Relaxed structures from a DFT study of AlMe3 adsorbed on hydroxylated wurtzite ZnO(0001), with 5.6 bridging OH per nm²

They can include metastable forms and reference structures, such as a clean host or a free molecule. Learned potentials proposed many of the starting structures, and made any amorphous part.

A slab (AlC3H21O54Zn48), relaxed in r2SCAN+rVV10 with the first 54 atoms held:
127
Lattice="11.174 0 0 -5.587 9.677 0 0 0 33" pbc="T T F"
H 0.863 1.576 5
H 6.45 1.576 5
H 0.863 4.802 5
H 6.45 4.801 5
H 0.863 8.027 5
H 6.45 8.027 5
O 0.86 1.577 5.964
O 6.447 1.577 5.964
O 3.672 3.197 5.997
O 9.259 3.197 5.997
O 0.86 4.803 5.964
O 6.447 4.803 5.964
O -1.915 6.423 5.997
O 3.672 6.423 5.997
O 0.86 8.028 5.964
O 6.447 8.029 5.964
O -1.915 9.648 5.997
O 3.672 9.649 5.997
Zn 4.475 1.585 6.592
Zn 10.062 1.585 6.592
Zn 1.898 3.19 6.626
Zn 7.486 3.19 6.626
Zn -1.112 4.81 6.592
Zn 4.475 4.81 6.592
Zn -3.688 6.416 6.626
Zn 1.899 6.416 6.626
Zn -1.112 8.036 6.592
Zn 4.475 8.036 6.592
Zn -3.688 9.642 6.626
Zn 1.898 9.642 6.626
O 4.606 1.587 8.586
O 10.193 1.587 8.586
O 1.752 3.179 8.559
O 7.339 3.179 8.559
O -0.981 4.812 8.586
O 4.606 4.812 8.586
O 1.752 6.405 8.559
O 7.339 6.405 8.559
O -0.981 8.038 8.586
O 4.606 8.038 8.586
O -3.836 9.63 8.559
O 1.752 9.63 8.559
Zn 3.638 3.2 9.166
Zn 9.225 3.2 9.166
Zn -1.949 6.425 9.166
Zn 3.638 6.425 9.166
Zn -1.949 9.651 9.166
Zn 3.638 9.651 9.166
Zn 0.864 1.565 9.272
Zn 6.451 1.565 9.272
Zn 0.864 4.791 9.272
Zn 6.451 4.79 9.272
Zn 0.864 8.016 9.272
Zn 6.451 8.016 9.272
O 3.608 3.14 11.145
O 9.209 3.249 11.141
O -1.993 6.438 11.127
O 3.614 6.394 11.123
O -1.996 9.633 11.126
O 3.581 9.669 11.138
O 0.864 1.581 11.211
O 0.869 4.771 11.239
O 6.458 4.798 11.207
O 0.935 8.025 11.229
O 6.429 8.028 11.203
O 6.454 1.585 11.264
Zn 10.138 1.606 11.705
Zn 4.556 4.771 11.702
Zn -0.994 8.036 11.673
Zn 4.53 8.037 11.705
Zn 4.542 1.533 11.79
Zn -1.027 4.862 11.786
Zn 1.798 3.159 11.941
Zn 7.396 3.22 11.904
Zn 1.808 6.373 11.904
Zn 7.35 6.424 11.889
Zn -3.828 9.634 11.888
Zn 1.79 9.655 11.961
O 10.083 1.661 13.633
O 4.536 4.705 13.628
O 4.437 8.042 13.63
O -0.879 8.057 13.586
O -1.039 5.019 13.747
O 4.524 1.395 13.763
O 7.305 6.442 13.842
O -3.882 9.626 13.838
O 1.837 3.102 13.935
O 7.446 3.285 13.9
O 1.856 6.287 13.89
O 7.367 0.028 14.028
Zn -1.828 3.319 14.344
Zn 3.763 6.356 14.334
Zn -1.994 6.619 14.341
Zn 9.323 0.022 14.373
Zn 6.361 1.708 14.419
Zn 3.741 3.098 14.39
Zn 0.891 7.955 14.4
Zn -2.013 9.463 14.352
Zn 0.782 4.725 14.522
Zn 6.288 4.838 14.548
Zn 6.23 8.039 14.538
Zn 0.679 1.559 14.553
O 10.943 0.028 15.675
O 5.4 3.073 15.679
O -0.269 3.322 15.682
O 5.359 6.396 15.667
O -2.162 8.052 15.841
H 3.023 4.886 16.085
O 0.356 7.117 16.123
H -0.532 7.462 16.348
H 3.313 8.195 16.312
H -2.862 8.065 16.5
H 10.712 0 16.609
H 5.291 3.022 16.633
H -0.351 3.437 16.633
H 5.121 6.391 16.599
C 2.449 4.947 17.024
H 1.818 4.052 17.06
C 2.872 8.178 17.321
Al 1.534 6.697 17.459
H 2.403 9.157 17.479
H 3.203 4.805 17.812
H 3.718 8.111 18.017
H -0.273 5.787 19.088
C 0.493 6.571 19.134
H -0.029 7.504 19.374
H 1.12 6.335 20

A slab (AlC3H21O54Zn48), relaxed in r2SCAN+rVV10 with the first 54 atoms held:
127
Lattice="11.174 0 0 -5.587 9.677 0 0 0 33" pbc="T T F"
H 0.863 1.576 5
H 6.45 1.576 5
H 0.863 4.802 5
H 6.45 4.801 5
H 0.863 8.027 5
H 6.45 8.027 5
O 0.86 1.577 5.964
O 6.447 1.577 5.964
O 3.672 3.197 5.997
O 9.259 3.197 5.997
O 0.86 4.803 5.964
O 6.447 4.803 5.964
O -1.915 6.423 5.997
O 3.672 6.423 5.997
O 0.86 8.028 5.964
O 6.447 8.029 5.964
O -1.915 9.648 5.997
O 3.672 9.649 5.997
Zn 4.475 1.585 6.592
Zn 10.062 1.585 6.592
Zn 1.898 3.19 6.626
Zn 7.486 3.19 6.626
Zn -1.112 4.81 6.592
Zn 4.475 4.81 6.592
Zn -3.688 6.416 6.626
Zn 1.899 6.416 6.626
Zn -1.112 8.036 6.592
Zn 4.475 8.036 6.592
Zn -3.688 9.642 6.626
Zn 1.898 9.642 6.626
O 4.606 1.587 8.586
O 10.193 1.587 8.586
O 1.752 3.179 8.559
O 7.339 3.179 8.559
O -0.981 4.812 8.586
O 4.606 4.812 8.586
O 1.752 6.405 8.559
O 7.339 6.405 8.559
O -0.981 8.038 8.586
O 4.606 8.038 8.586
O -3.836 9.63 8.559
O 1.752 9.63 8.559
Zn 3.638 3.2 9.166
Zn 9.225 3.2 9.166
Zn -1.949 6.425 9.166
Zn 3.638 6.425 9.166
Zn -1.949 9.651 9.166
Zn 3.638 9.651 9.166
Zn 0.864 1.565 9.272
Zn 6.451 1.565 9.272
Zn 0.864 4.791 9.272
Zn 6.451 4.79 9.272
Zn 0.864 8.016 9.272
Zn 6.451 8.016 9.272
O 3.582 3.178 11.131
O -1.997 6.383 11.131
O 3.582 6.428 11.129
O -1.97 9.616 11.12
O 3.621 9.675 11.13
O 0.898 1.55 11.236
O 6.453 1.585 11.211
O 9.184 3.223 11.152
O 6.429 4.81 11.213
O 6.467 8.007 11.214
O 0.899 8.056 11.227
O 0.878 4.805 11.257
Zn 4.548 1.566 11.709
Zn 10.16 1.613 11.705
Zn 4.529 4.803 11.708
Zn -1.025 7.992 11.691
Zn 4.56 8.036 11.688
Zn -1.025 4.823 11.809
Zn 7.395 0.006 11.908
Zn 1.783 3.175 11.938
Zn 7.338 3.205 11.897
Zn 1.783 6.439 11.934
Zn 7.367 6.396 11.942
Zn -3.771 9.592 11.907
O 4.508 1.516 13.634
O 4.42 4.791 13.633
O -0.998 7.896 13.608
O 4.524 8.064 13.614
O 10.19 1.687 13.657
O -0.998 4.805 13.776
O 7.46 0.096 13.899
O 7.291 3.222 13.873
O 7.322 6.362 13.907
O -3.707 9.509 13.896
O 1.769 3.113 13.962
O 1.78 6.519 13.955
Zn 9.168 3.228 14.248
Zn 9.357 0.03 14.316
Zn 3.7 6.454 14.347
Zn -1.804 9.52 14.342
Zn 0.817 1.41 14.424
Zn 3.7 3.133 14.362
Zn 0.772 8.176 14.4
Zn 0.853 4.81 14.496
Zn -1.973 6.412 14.479
Zn 6.258 1.612 14.583
Zn 6.192 4.802 14.565
Zn 6.275 7.972 14.565
O 10.966 0.01 15.636
O -0.192 9.528 15.643
O 5.287 3.16 15.688
O 5.264 6.424 15.691
H 9.847 2.276 15.983
H 1.963 1.996 16.313
H -1.966 3.976 16.281
O -1.41 6.741 16.282
O 0.652 5.043 16.419
H -0.061 5.743 16.473
H -0.381 9.196 16.528
H 10.937 0.147 16.587
H 5.15 3.108 16.638
H 5.13 6.423 16.643
C -1.556 3.053 16.729
H -2.024 6.509 16.983
C 1.694 2.326 17.331
H 8.839 2.64 17.375
Al 0.218 3.669 17.531
H 2.615 2.775 17.728
H 1.536 1.41 17.912
C -0.01 4.342 19.37
H -0.761 5.138 19.427
H 0.917 4.759 19.777
H -0.335 3.56 20.065

A slab (AlC3H21O54Zn48), relaxed in r2SCAN+rVV10 with the first 54 atoms held:
127
Lattice="11.174 0 0 -5.587 9.677 0 0 0 33" pbc="T T F"
H 0.863 1.576 5
H 6.45 1.576 5
H 0.863 4.802 5
H 6.45 4.801 5
H 0.863 8.027 5
H 6.45 8.027 5
O 0.86 1.577 5.964
O 6.447 1.577 5.964
O 3.672 3.197 5.997
O 9.259 3.197 5.997
O 0.86 4.803 5.964
O 6.447 4.803 5.964
O -1.915 6.423 5.997
O 3.672 6.423 5.997
O 0.86 8.028 5.964
O 6.447 8.029 5.964
O -1.915 9.648 5.997
O 3.672 9.649 5.997
Zn 4.475 1.585 6.592
Zn 10.062 1.585 6.592
Zn 1.898 3.19 6.626
Zn 7.486 3.19 6.626
Zn -1.112 4.81 6.592
Zn 4.475 4.81 6.592
Zn -3.688 6.416 6.626
Zn 1.899 6.416 6.626
Zn -1.112 8.036 6.592
Zn 4.475 8.036 6.592
Zn -3.688 9.642 6.626
Zn 1.898 9.642 6.626
O 4.606 1.587 8.586
O 10.193 1.587 8.586
O 1.752 3.179 8.559
O 7.339 3.179 8.559
O -0.981 4.812 8.586
O 4.606 4.812 8.586
O 1.752 6.405 8.559
O 7.339 6.405 8.559
O -0.981 8.038 8.586
O 4.606 8.038 8.586
O -3.836 9.63 8.559
O 1.752 9.63 8.559
Zn 3.638 3.2 9.166
Zn 9.225 3.2 9.166
Zn -1.949 6.425 9.166
Zn 3.638 6.425 9.166
Zn -1.949 9.651 9.166
Zn 3.638 9.651 9.166
Zn 0.864 1.565 9.272
Zn 6.451 1.565 9.272
Zn 0.864 4.791 9.272
Zn 6.451 4.79 9.272
Zn 0.864 8.016 9.272
Zn 6.451 8.016 9.272
O 3.608 6.419 11.139
O 0.878 1.569 11.238
O 6.466 1.576 11.242
O 3.6 3.169 11.155
O 9.208 3.232 11.193
O 6.43 4.838 11.217
O -1.983 6.422 11.188
O 6.43 7.987 11.215
O -1.965 9.606 11.181
O 3.594 9.666 11.157
O 0.897 4.778 11.275
O 0.894 8.05 11.273
Zn 4.565 1.571 11.694
Zn 10.154 1.582 11.689
Zn -0.993 4.847 11.747
Zn 4.538 4.799 11.71
Zn 4.539 8.039 11.709
Zn 7.33 3.233 11.809
Zn -0.995 8 11.755
Zn -3.835 9.591 11.807
Zn 1.806 3.148 11.929
Zn 1.811 6.418 11.877
Zn 7.353 6.414 11.932
Zn 1.802 9.672 11.942
O 4.572 1.494 13.686
O 10.162 1.66 13.686
O 4.477 4.759 13.659
O 4.484 8.079 13.658
O 7.336 3.33 13.829
O -0.95 4.853 13.811
O -0.95 7.988 13.808
O -3.837 9.501 13.811
O 1.837 6.418 13.918
O 7.334 6.413 13.939
O 7.401 0.1 14.047
O 1.818 3.042 14.028
Zn 9.21 3.255 13.984
Zn -1.968 9.581 14.043
Zn 0.926 4.742 14.341
Zn 3.741 6.422 14.335
Zn 9.337 0.032 14.397
Zn 0.787 1.41 14.43
Zn 6.37 1.738 14.427
Zn 3.749 3.125 14.396
Zn -1.968 6.427 14.359
Zn 0.91 8.072 14.39
Zn 6.229 4.848 14.568
Zn 6.238 7.987 14.566
O 10.984 0.056 15.716
O 5.387 3.097 15.72
O 5.272 6.42 15.741
H 4.069 0.618 16.294
O 0.694 5.052 16.417
O -1.661 6.439 16.446
O 0.656 7.952 16.444
H -3.007 9.341 16.412
H -0.235 5.387 16.47
H 8.328 4.749 16.648
H 1.188 5.872 16.588
H 10.949 0.139 16.675
H 5.29 3.021 16.675
H 5.105 6.416 16.689
H 1.317 8.511 16.865
C -2.043 9.54 16.898
C -2.693 5.722 17.13
H 7.534 6.269 17.086
Al -0.964 7.92 17.279
H 3.296 0.38 17.834
H -2.414 5.554 18.173
C -0.682 7.507 19.18
H -0.182 6.546 19.343
H -0.054 8.268 19.659
H -1.612 7.483 19.756

A slab (AlC3H21O54Zn48), relaxed in r2SCAN+rVV10 with the first 54 atoms held:
127
Lattice="11.174 0 0 -5.587 9.677 0 0 0 33" pbc="T T F"
H 0.863 1.576 5
H 6.45 1.576 5
H 0.863 4.802 5
H 6.45 4.801 5
H 0.863 8.027 5
H 6.45 8.027 5
O 0.86 1.577 5.964
O 6.447 1.577 5.964
O 3.672 3.197 5.997
O 9.259 3.197 5.997
O 0.86 4.803 5.964
O 6.447 4.803 5.964
O -1.915 6.423 5.997
O 3.672 6.423 5.997
O 0.86 8.028 5.964
O 6.447 8.029 5.964
O -1.915 9.648 5.997
O 3.672 9.649 5.997
Zn 4.475 1.585 6.592
Zn 10.062 1.585 6.592
Zn 1.898 3.19 6.626
Zn 7.486 3.19 6.626
Zn -1.112 4.81 6.592
Zn 4.475 4.81 6.592
Zn -3.688 6.416 6.626
Zn 1.899 6.416 6.626
Zn -1.112 8.036 6.592
Zn 4.475 8.036 6.592
Zn -3.688 9.642 6.626
Zn 1.898 9.642 6.626
O 4.606 1.587 8.586
O 10.193 1.587 8.586
O 1.752 3.179 8.559
O 7.339 3.179 8.559
O -0.981 4.812 8.586
O 4.606 4.812 8.586
O 1.752 6.405 8.559
O 7.339 6.405 8.559
O -0.981 8.038 8.586
O 4.606 8.038 8.586
O -3.836 9.63 8.559
O 1.752 9.63 8.559
Zn 3.638 3.2 9.166
Zn 9.225 3.2 9.166
Zn -1.949 6.425 9.166
Zn 3.638 6.425 9.166
Zn -1.949 9.651 9.166
Zn 3.638 9.651 9.166
Zn 0.864 1.565 9.272
Zn 6.451 1.565 9.272
Zn 0.864 4.791 9.272
Zn 6.451 4.79 9.272
Zn 0.864 8.016 9.272
Zn 6.451 8.016 9.272
O 3.611 3.215 11.112
O -1.955 6.387 11.134
O 3.598 6.46 11.13
O -2.02 9.646 11.12
O 3.586 9.674 11.129
O 6.455 1.56 11.206
O 9.204 3.189 11.176
O 0.893 4.817 11.241
O 6.457 4.798 11.21
O 0.882 8.038 11.213
O 6.473 7.992 11.241
O 0.857 1.547 11.253
Zn 4.551 1.579 11.672
Zn 4.55 4.839 11.696
Zn -1.026 8.041 11.67
Zn 4.547 8.077 11.726
Zn 10.127 1.554 11.816
Zn -1.003 4.799 11.774
Zn 1.802 3.175 11.86
Zn 7.338 3.173 11.887
Zn 7.411 6.37 11.909
Zn 1.796 6.454 11.934
Zn -3.807 9.606 11.936
Zn 1.786 9.643 11.963
O 4.471 1.607 13.584
O 4.502 4.898 13.62
O -1.081 8.072 13.581
O 4.558 8.178 13.654
O 10.127 1.571 13.794
O 1.843 3.151 13.847
O -0.948 4.768 13.762
O 7.303 3.175 13.864
O 7.482 6.3 13.901
O 1.813 6.501 13.94
O 1.725 9.664 13.912
O -3.827 9.546 13.988
Zn 9.188 3.201 14.192
Zn 3.743 3.244 14.314
Zn 3.735 6.543 14.335
Zn -1.889 9.67 14.335
Zn 0.819 1.563 14.414
Zn 0.934 4.799 14.414
Zn -1.793 6.442 14.388
Zn 6.35 7.86 14.361
Zn 6.221 1.573 14.546
Zn 6.26 4.783 14.574
Zn 0.658 8.092 14.562
Zn 3.598 9.651 14.666
O 5.388 6.506 15.646
O 5.192 0.103 15.726
O 5.286 3.251 15.673
O -0.478 6.84 15.892
H 8.7 2.648 16.242
H -2.261 4.433 16.29
O 0.616 1.813 16.38
O 0.836 4.612 16.382
H 0.388 5.486 16.502
H -0.803 7.484 16.528
H 5.152 3.302 16.623
H 5.289 6.63 16.594
C 3.708 9.338 16.634
H 5.071 0.296 16.66
H 0.179 1.019 16.71
C -2.003 3.485 16.788
H 3.026 8.53 16.922
H 4.703 9.01 16.963
H 9.019 0.532 17.236
Al -0.043 3.291 17.219
H 8.595 3.506 17.723
C 0.339 3.185 19.138
H 1.41 3.097 19.346
H -0.147 2.324 19.61
H -0.015 4.07 19.677
